Relaxed structures from a DFT study of interstitial H next to interstitial O in HfZrO4 (Pc); polar orthorhombic phase, Hf and Zr in alternate (001) planes, at a 3-fold site of O

They can include metastable forms, forms that only their symmetry keeps from distorting, and reference structures, such as a clean host or a free molecule. Many lattices were held, and may come from another functional. Learned potentials proposed many of the starting structures, and made any amorphous part.

A supercell with the defect (1 H, 16 Hf, 65 O and 16 Zr atoms, charge -1), relaxed in r2SCAN:
98
Lattice="10.5309 0 -0.0159 -0.0154 5.0511 10.1562 5.2654 -10.1022 -0.008" pbc="T T T"
Hf 13.317 -6.23 0
Hf 10.674 -3.886 -0.011
Hf 5.355 -3.821 0.018
Hf 5.437 -8.958 0.134
Hf 8.123 -6.401 0.175
O 7.378 -8.296 0.408
O 6.641 -5.314 1.195
O 11.954 -5.252 1.248
O 9.326 -4.909 1.246
O 4.059 0.151 1.237
O 4.022 -4.868 1.271
O 1.32 -0.391 1.283
O 6.673 -0.21 1.253
O 9.273 0.175 1.262
O 11.189 -7.962 1.805
O 13.801 -7.204 1.825
O 11.185 -2.968 1.843
O 5.947 -2.917 1.846
O 3.328 -2.188 1.757
O 8.588 -2.192 1.793
O 8.598 -7.099 2.147
O 5.724 -8.108 2.158
Zr 7.74 -3.909 2.486
Zr 13.005 -3.855 2.518
Zr 5.095 -1.185 2.531
Zr 10.365 -1.218 2.532
Zr 2.408 1.184 2.475
Zr 7.721 1.175 2.53
Zr 5.068 -6.252 2.561
Zr 10.433 -6.227 2.585
O 6.518 -5.275 3.764
O 11.784 -5.222 3.833
O 3.852 -4.884 3.805
O 9.16 -4.825 3.802
O 1.254 -0.219 3.827
O 6.495 -0.202 3.806
O 3.872 0.205 3.792
O 9.129 0.194 3.799
O 12.459 -7.921 4.337
O 7.19 -2.879 4.304
O 4.519 -2.203 4.32
O 9.837 -2.176 4.333
O 12.462 -2.852 4.372
O 1.941 2.139 4.439
O 9.891 -7.206 4.457
O 15.077 -7.199 4.45
Hf 8.105 -6.264 5.003
Hf 5.434 -3.895 4.998
Hf 8.084 -1.175 5.018
Hf 10.714 1.172 5.043
Hf 13.326 -6.23 5.089
Hf 10.716 -3.846 5.069
Hf 2.83 -1.141 5.084
Hf 5.45 1.15 5.089
O 6.677 -5.304 6.274
O 11.942 -5.214 6.33
O 9.309 -4.874 6.294
O 14.581 -4.856 6.305
O 6.736 -0.219 6.337
O 11.955 -0.193 6.34
O 4.085 0.181 6.35
O 9.326 0.189 6.326
O 5.928 -2.935 6.724
O 8.694 -2.249 6.707
O 5.972 2.207 6.84
O 11.23 -2.874 6.904
O 3.336 -2.158 6.932
O 11.179 2.145 6.909
O 3.3 2.897 6.896
O 8.552 2.93 6.941
Zr 7.73 -3.948 7.461
Zr 10.367 -6.235 7.568
Zr 15.622 -6.229 7.588
Zr 13.017 -3.864 7.595
Zr 10.369 -1.156 7.6
Zr 2.46 1.195 7.625
Zr 5.166 -1.239 7.675
Zr 7.71 1.202 7.67
H 7.671 -1.655 7.792
O 7.179 -2.049 8.549
O 9.099 -4.822 8.833
O 6.231 0.15 8.763
O 11.741 -5.244 8.87
O 6.483 -5.088 8.854
O 14.386 -4.857 8.877
O 11.696 -0.177 8.898
O 3.736 0.149 8.914
O 9.044 0.133 8.898
O 12.46 -2.882 9.45
O 1.864 2.238 9.439
O 4.494 2.892 9.398
O 9.801 2.868 9.434
O 4.639 -2.186 9.548
O 9.819 -2.215 9.472
O 7.155 2.236 9.497
Hf 10.697 -3.912 10.129
Hf 2.772 3.938 10.126
Hf 8.058 3.895 10.136

A supercell with the defect (1 H, 16 Hf, 65 O and 16 Zr atoms, charge -1), relaxed in HSE06:
98
Lattice="10.5309 0 -0.0159 -0.0154 5.0511 10.1562 5.2654 -10.1022 -0.008" pbc="T T T"
Hf 13.315 -6.237 0.012
Hf 10.673 -3.878 0.003
Hf 5.356 -3.819 0.024
Hf 8.073 -1.164 -0.01
Hf 5.439 -8.954 0.146
Hf 8.137 -6.413 0.184
O 7.377 -8.3 0.407
O 6.661 -5.303 1.194
O 4.07 0.14 1.239
O 11.967 -5.243 1.258
O 4.036 -4.878 1.276
O 9.342 -4.922 1.255
O 1.328 -0.385 1.296
O 6.685 -0.2 1.259
O 9.285 0.164 1.268
O 3.342 -2.204 1.747
O 11.207 -7.946 1.789
O 13.816 -7.222 1.812
O 11.199 -2.954 1.834
O 5.963 -2.9 1.831
O 8.605 -2.211 1.779
O 5.735 -8.09 2.145
O 8.625 -7.122 2.126
Zr 7.739 -3.908 2.495
Zr 13.003 -3.852 2.529
Zr 5.093 -1.188 2.54
Zr 10.365 -1.217 2.541
Zr 2.404 1.188 2.475
Zr 7.721 1.176 2.538
Zr 5.064 -6.251 2.572
Zr 10.435 -6.23 2.597
O 6.504 -5.261 3.766
O 11.773 -5.209 3.838
O 3.84 -4.893 3.809
O 9.146 -4.841 3.805
O 1.238 -0.205 3.834
O 6.483 -0.19 3.806
O 3.856 0.19 3.79
O 9.116 0.181 3.801
O 12.45 -7.909 4.318
O 7.183 -2.869 4.289
O 4.513 -2.214 4.306
O 9.827 -2.189 4.321
O 9.882 -7.215 4.444
O 15.067 -7.21 4.433
O 12.453 -2.841 4.356
O 1.934 2.154 4.418
Hf 8.104 -6.269 5.018
Hf 5.433 -3.889 5.009
Hf 8.083 -1.181 5.028
Hf 13.326 -6.236 5.098
Hf 10.716 -3.842 5.08
Hf 2.828 -1.144 5.089
Hf 5.45 1.155 5.098
Hf 10.716 1.179 5.053
O 6.692 -5.288 6.284
O 11.952 -5.203 6.338
O 9.318 -4.879 6.306
O 14.593 -4.868 6.311
O 6.75 -0.205 6.338
O 11.97 -0.179 6.349
O 4.097 0.168 6.35
O 9.344 0.176 6.329
O 5.941 -2.92 6.717
O 8.694 -2.255 6.71
O 5.984 2.225 6.824
O 11.24 -2.856 6.89
O 3.347 -2.177 6.915
O 0.662 2.164 6.911
O 3.313 2.88 6.885
O 8.566 2.912 6.927
Zr 7.729 -3.941 7.475
Zr 10.363 -6.237 7.577
Zr 15.616 -6.229 7.598
Zr 13.012 -3.861 7.603
Zr 10.366 -1.155 7.608
Zr 2.454 1.199 7.638
Zr 5.158 -1.242 7.679
Zr 7.703 1.203 7.678
H 7.661 -1.641 7.802
O 7.173 -2.035 8.553
O 6.198 0.173 8.742
O 9.083 -4.841 8.834
O 11.724 -5.233 8.873
O 6.468 -5.079 8.856
O 14.365 -4.876 8.877
O 11.673 -0.162 8.902
O 3.712 0.129 8.913
O 9.024 0.122 8.897
O 12.453 -2.871 9.432
O 1.857 2.246 9.428
O 4.485 2.877 9.384
O 9.794 2.857 9.42
O 4.634 -2.202 9.528
O 9.815 -2.229 9.454
O 7.148 2.247 9.476
Hf 10.699 -3.909 10.139
Hf 2.772 3.93 10.137

A supercell with the defect (1 H, 16 Hf, 65 O and 16 Zr atoms, charge -1), relaxed in PBEsol:
98
Lattice="10.5309 0 -0.0159 -0.0154 5.0511 10.1562 5.2654 -10.1022 -0.008" pbc="T T T"
Hf 13.318 -6.23 -0.002
Hf 10.674 -3.885 -0.012
Hf 5.352 -3.817 0.018
Hf 5.435 -8.956 0.137
Hf 8.122 -6.404 0.173
O 7.38 -8.304 0.41
O 6.641 -5.312 1.204
O 4.059 0.152 1.244
O 11.953 -5.25 1.254
O 4.022 -4.868 1.279
O 9.325 -4.91 1.253
O 1.32 -0.392 1.292
O 6.673 -0.209 1.261
O 9.274 0.173 1.271
O 11.195 -7.956 1.8
O 13.805 -7.21 1.82
O 11.187 -2.965 1.841
O 5.952 -2.912 1.844
O 3.332 -2.192 1.752
O 8.592 -2.197 1.791
O 8.605 -7.11 2.137
O 5.727 -8.102 2.152
Zr 7.737 -3.913 2.482
Zr 13.001 -3.856 2.517
Zr 5.092 -1.184 2.531
Zr 10.359 -1.217 2.533
Zr 2.403 1.178 2.475
Zr 7.717 1.175 2.53
Zr 5.063 -6.249 2.561
Zr 10.429 -6.224 2.582
O 6.516 -5.275 3.767
O 11.782 -5.223 3.835
O 3.848 -4.885 3.808
O 9.158 -4.826 3.803
O 1.25 -0.219 3.831
O 6.492 -0.202 3.809
O 3.869 0.203 3.796
O 9.126 0.194 3.802
O 12.459 -7.924 4.333
O 7.191 -2.883 4.301
O 4.519 -2.203 4.314
O 9.834 -2.174 4.335
O 9.891 -7.204 4.449
O 15.076 -7.198 4.443
O 12.462 -2.853 4.365
O 1.94 2.139 4.428
Hf 8.106 -6.264 5.002
Hf 5.434 -3.897 4.994
Hf 8.082 -1.174 5.019
Hf 10.715 1.172 5.042
Hf 13.326 -6.232 5.089
Hf 10.718 -3.847 5.067
Hf 2.832 -1.142 5.085
Hf 5.449 1.15 5.091
O 6.672 -5.308 6.28
O 11.94 -5.212 6.337
O 9.305 -4.868 6.301
O 14.58 -4.857 6.312
O 6.735 -0.214 6.344
O 11.956 -0.19 6.347
O 9.326 0.189 6.333
O 4.087 0.178 6.359
O 5.933 -2.934 6.72
O 8.687 -2.241 6.721
O 5.974 2.212 6.84
O 11.231 -2.868 6.898
O 3.342 -2.163 6.929
O 11.184 2.148 6.905
O 3.305 2.895 6.891
O 8.555 2.925 6.939
Zr 7.72 -3.957 7.462
Zr 10.365 -6.231 7.568
Zr 15.617 -6.229 7.588
Zr 13.014 -3.864 7.594
Zr 10.37 -1.151 7.601
Zr 2.46 1.196 7.625
Zr 5.172 -1.242 7.678
Zr 7.708 1.198 7.67
H 7.698 -1.686 7.768
O 7.168 -2.053 8.548
O 9.096 -4.821 8.835
O 6.233 0.148 8.769
O 11.738 -5.244 8.874
O 6.479 -5.089 8.856
O 14.382 -4.856 8.88
O 11.699 -0.177 8.901
O 9.047 0.136 8.901
O 3.739 0.154 8.918
O 12.458 -2.883 9.442
O 1.864 2.238 9.433
O 4.493 2.896 9.391
O 9.801 2.871 9.429
O 4.636 -2.185 9.543
O 9.82 -2.211 9.463
O 7.154 2.235 9.491
Hf 10.697 -3.91 10.129
Hf 2.771 3.941 10.126
Hf 8.058 3.895 10.135

A supercell with the defect (1 H, 16 Hf, 65 O and 16 Zr atoms, charge -1), relaxed in RPBE:
98
Lattice="10.5309 0 -0.0159 -0.0154 5.0511 10.1562 5.2654 -10.1022 -0.008" pbc="T T T"
Hf 13.322 -6.227 -0.015
Hf 5.357 -3.82 0.011
Hf 5.436 -8.957 0.125
Hf 8.101 -6.385 0.162
O 7.388 -8.298 0.411
O 6.617 -5.322 1.209
O 11.937 -5.262 1.238
O 9.305 -4.891 1.238
O 4.049 0.162 1.239
O 4.007 -4.856 1.267
O 1.309 -0.398 1.275
O 6.659 -0.22 1.251
O 9.259 0.191 1.257
O 11.171 -7.971 1.828
O 13.787 -7.192 1.845
O 3.315 -2.176 1.776
O 8.571 -2.175 1.815
O 11.171 -2.978 1.858
O 5.933 -2.927 1.866
O 5.718 -8.117 2.178
O 8.571 -7.077 2.173
Zr 7.736 -3.91 2.479
Zr 12.998 -3.858 2.505
Zr 5.091 -1.181 2.521
Zr 10.357 -1.215 2.52
Zr 2.411 1.182 2.475
Zr 7.714 1.174 2.521
Zr 5.066 -6.25 2.551
Zr 10.424 -6.218 2.567
O 6.528 -5.291 3.759
O 11.791 -5.239 3.819
O 3.857 -4.874 3.793
O 9.172 -4.804 3.791
O 1.266 -0.235 3.814
O 6.501 -0.217 3.798
O 3.882 0.22 3.786
O 9.136 0.208 3.79
O 7.205 -2.9 4.318
O 4.535 -2.183 4.332
O 9.857 -2.154 4.343
O 12.482 -2.875 4.388
O 7.215 2.153 4.369
O 9.912 -7.187 4.466
O 15.099 -7.178 4.471
O 1.961 2.11 4.465
Hf 8.106 -6.265 4.987
Hf 5.431 -3.899 4.984
Hf 8.084 -1.175 5.008
Hf 10.711 1.168 5.033
Hf 13.324 -6.231 5.079
Hf 10.717 -3.847 5.06
Hf 2.831 -1.142 5.076
Hf 5.448 1.147 5.08
O 6.658 -5.327 6.268
O 11.928 -5.227 6.325
O 9.297 -4.872 6.284
O 14.564 -4.845 6.301
O 6.718 -0.236 6.341
O 11.936 -0.208 6.334
O 9.303 0.201 6.325
O 4.072 0.19 6.351
O 5.911 -2.95 6.732
O 8.699 -2.253 6.705
O 11.222 -2.885 6.925
O 11.164 2.127 6.935
O 5.957 2.189 6.867
O 3.289 2.908 6.915
O 3.328 -2.145 6.958
O 8.539 2.941 6.965
Zr 7.721 -3.963 7.443
Zr 10.365 -6.233 7.559
Zr 15.617 -6.227 7.577
Zr 13.015 -3.867 7.585
Zr 10.365 -1.153 7.592
Zr 2.459 1.19 7.61
Zr 5.172 -1.239 7.669
Zr 7.712 1.194 7.658
H 7.688 -1.687 7.771
O 7.184 -2.079 8.536
O 6.492 -5.1 8.844
O 9.106 -4.799 8.822
O 6.275 0.111 8.794
O 11.75 -5.256 8.861
O 14.401 -4.836 8.868
O 11.719 -0.196 8.886
O 3.762 0.171 8.904
O 9.066 0.152 8.887
O 4.516 2.919 9.414
O 12.476 -2.903 9.468
O 9.831 -2.185 9.49
O 1.886 2.217 9.45
O 7.175 2.214 9.513
O 9.822 2.894 9.451
O 4.654 -2.164 9.565
Hf 10.693 -3.907 10.12
Hf 10.662 1.164 10.128
Hf 2.771 3.942 10.115
Hf 8.057 3.9 10.124
